Relaxed point defects in LiZnSi (P-6m2)

Each is one defect in a periodic cell, named by the atoms that it adds and removes. Nearby atoms may have rearranged, and its site needn't be the most stable one. Unless it was free, the lattice is the bulk crystal's, which may come from another functional.

One Li vacancy (Li20Si21Zn21), relaxed in r2SCAN:
62
Lattice="4.1611 0 -9.1214 2.0806 10.8109 0 8.3222 -7.2073 0" pbc="T T T"
Zn 8.323 4.803 -9.09
Zn 6.188 1.168 -8.799
Zn 12.538 4.773 -8.796
Zn 6.241 8.467 -8.81
Li 10.422 -3.566 -7.597
Li 8.348 -0.035 -7.598
Li 12.437 0 -7.599
Li 6.226 3.642 -7.598
Li 10.377 3.567 -7.595
Li 8.364 7.202 -7.597
Zn 6.143 -1.147 -6.554
Zn 4.165 2.295 -6.55
Zn 12.576 2.463 -6.546
Zn 6.232 6.007 -6.45
Zn 10.402 -1.201 -6.429
Zn 8.327 2.397 -6.442
Zn 10.406 6.011 -6.442
Si 10.396 -5.993 -5.765
Si 8.292 -2.381 -5.795
Si 6.256 1.205 -5.772
Si 10.436 1.216 -5.788
Si 4.16 4.769 -5.793
Si 8.32 4.807 -5.771
Si 6.239 8.396 -5.773
Li 10.39 -3.598 -4.57
Li 4.165 0.001 -4.622
Li 8.333 0.009 -4.57
Li 6.242 3.6 -4.563
Li 4.167 7.193 -4.571
Li 8.317 7.211 -4.563
Li 10.407 3.607 -4.545
Si 8.313 -2.403 -3.403
Si 2.087 1.21 -3.374
Si 6.254 1.203 -3.381
Si 10.412 1.198 -3.396
Si 4.161 4.795 -3.397
Si 8.316 4.81 -3.376
Si 6.233 8.41 -3.383
Zn 8.321 -4.814 -2.687
Zn 6.237 -1.201 -2.691
Zn 10.398 -1.212 -2.7
Zn 4.175 2.403 -2.686
Zn 8.343 2.411 -2.687
Zn 6.228 6.012 -2.682
Zn 4.145 9.621 -2.691
Li 6.241 -3.646 -1.525
Li 4.122 0.016 -1.527
Li 8.355 0.019 -1.528
Li 2.092 3.557 -1.52
Li 6.282 3.631 -1.52
Li 4.113 7.227 -1.522
Li 10.403 3.607 -1.411
Si 8.323 -4.792 -0.056
Si 2.091 -1.211 -0.057
Si 8.311 2.395 -0.054
Zn 4.165 -2.422 -0.012
Zn 8.334 -2.39 -0.015
Si 6.241 -1.203 -0.031
Zn 6.223 1.204 -0.018
Si 4.128 2.39 -0.023
Si 2.088 6.037 -0.031
Si 6.267 5.98 -0.023

One Zn vacancy (Li21Si21Zn20), relaxed in r2SCAN:
62
Lattice="4.1611 0 -9.1214 2.0806 10.8109 0 8.3222 -7.2073 0" pbc="T T T"
Si 12.535 -4.831 -9.119
Zn 8.291 -2.389 -9.118
Zn 12.478 -2.427 -9.12
Zn 10.385 1.217 -9.113
Si 10.403 6.006 -9.118
Li 4.244 0.047 -7.651
Li 10.391 -3.594 -7.615
Li 12.484 0.002 -7.595
Li 8.232 0.051 -7.649
Li 6.242 3.5 -7.647
Li 10.423 3.612 -7.614
Li 8.317 7.191 -7.612
Zn 6.238 -1.201 -6.496
Zn 10.377 -1.184 -6.456
Zn 4.155 2.402 -6.491
Zn 8.331 2.404 -6.497
Zn 6.235 5.976 -6.462
Zn 12.509 2.416 -6.449
Zn 10.405 6.006 -6.427
Si 8.31 -2.4 -5.752
Si 6.246 1.206 -5.779
Si 10.412 1.213 -5.756
Si 4.146 4.803 -5.762
Si 8.324 4.799 -5.756
Si 6.253 8.394 -5.761
Si 10.407 -6 -5.736
Li 10.396 -3.6 -4.555
Li 4.166 -0.003 -4.56
Li 8.328 0.002 -4.559
Li 6.239 3.612 -4.565
Li 10.404 3.603 -4.556
Li 4.165 7.205 -4.566
Li 8.323 7.204 -4.561
Si 8.305 -2.406 -3.359
Si 6.248 1.218 -3.38
Si 10.418 1.195 -3.364
Si 4.156 4.799 -3.37
Si 8.33 4.81 -3.364
Si 6.238 8.404 -3.369
Si 2.079 1.204 -3.337
Zn 6.217 -1.176 -2.673
Zn 10.394 -1.225 -2.667
Zn 8.347 2.408 -2.671
Zn 6.238 6 -2.689
Zn 8.317 -4.8 -2.618
Zn 4.169 2.404 -2.63
Zn 4.166 9.606 -2.626
Li 6.226 -3.585 -1.511
Li 8.315 -0.001 -1.52
Li 4.075 0.055 -1.469
Li 2.082 3.502 -1.475
Li 6.262 3.6 -1.506
Li 10.49 3.65 -1.478
Li 4.157 7.191 -1.506
Si 6.236 -1.201 -0.001
Si 2.076 -1.146 0.001
Si 4.116 2.372 -0.001
Si 8.326 2.407 0.001
Zn 4.168 4.771 -0.006
Zn 8.35 4.826 -0.004
Si 2.082 5.999 0.001
Zn 2.104 8.414 -0.006

One Si vacancy (Li21Si20Zn21), relaxed in r2SCAN:
62
Lattice="4.1611 0 -9.1214 2.0806 10.8109 0 8.3222 -7.2073 0" pbc="T T T"
Zn 8.296 -2.358 -9.08
Si 6.192 -1.162 -9.093
Si 10.444 -1.24 -9.097
Si 8.268 2.386 -9.1
Si 12.502 2.463 -9.088
Zn 8.385 4.803 -9.065
Si 6.238 5.926 -9.087
Si 10.479 6.03 -9.081
Zn 6.218 8.353 -9.108
Li 10.477 -3.631 -7.596
Li 12.483 -0.085 -7.6
Li 4.174 0.056 -7.594
Li 8.252 0.065 -7.614
Li 6.148 3.534 -7.617
Li 10.489 3.639 -7.597
Li 8.322 7.208 -7.559
Zn 8.338 2.439 -6.452
Zn 6.239 -1.203 -6.428
Zn 10.364 -1.197 -6.449
Zn 12.502 2.379 -6.443
Zn 6.254 5.973 -6.428
Zn 10.423 6.019 -6.427
Zn 4.159 2.391 -6.009
Si 6.268 1.201 -5.817
Si 10.404 1.208 -5.768
Si 4.141 4.822 -5.792
Si 6.252 8.385 -5.76
Si 10.365 -6.021 -5.728
Si 8.311 -2.426 -5.719
Si 8.365 4.832 -5.718
Li 6.24 -3.596 -4.571
Li 10.36 -3.589 -4.553
Li 8.327 -0.007 -4.579
Li 10.396 3.584 -4.576
Li 4.155 7.21 -4.564
Li 4.154 -0.053 -4.547
Li 6.299 3.639 -4.55
Si 6.235 1.208 -3.381
Si 10.402 1.216 -3.359
Si 4.145 4.784 -3.369
Si 6.254 8.385 -3.353
Si 8.323 -2.439 -3.269
Si 2.04 1.21 -3.275
Si 8.378 4.848 -3.272
Zn 6.257 -1.175 -2.735
Zn 10.402 -1.161 -2.703
Zn 4.168 2.365 -2.724
Zn 8.289 2.418 -2.744
Zn 6.212 5.971 -2.706
Zn 4.199 9.58 -2.693
Zn 8.331 -4.801 -2.197
Li 6.055 -3.492 -1.593
Li 10.395 3.387 -1.599
Li 2.28 3.709 -1.592
Li 4.238 -0.051 -1.534
Li 8.323 0.094 -1.544
Li 6.161 3.558 -1.532
Li 4.173 7.197 -1.464
Zn 8.332 -2.51 -0.533
Zn 1.977 1.25 -0.529
Zn 8.421 4.87 -0.517
Zn 6.245 1.204 -0.011
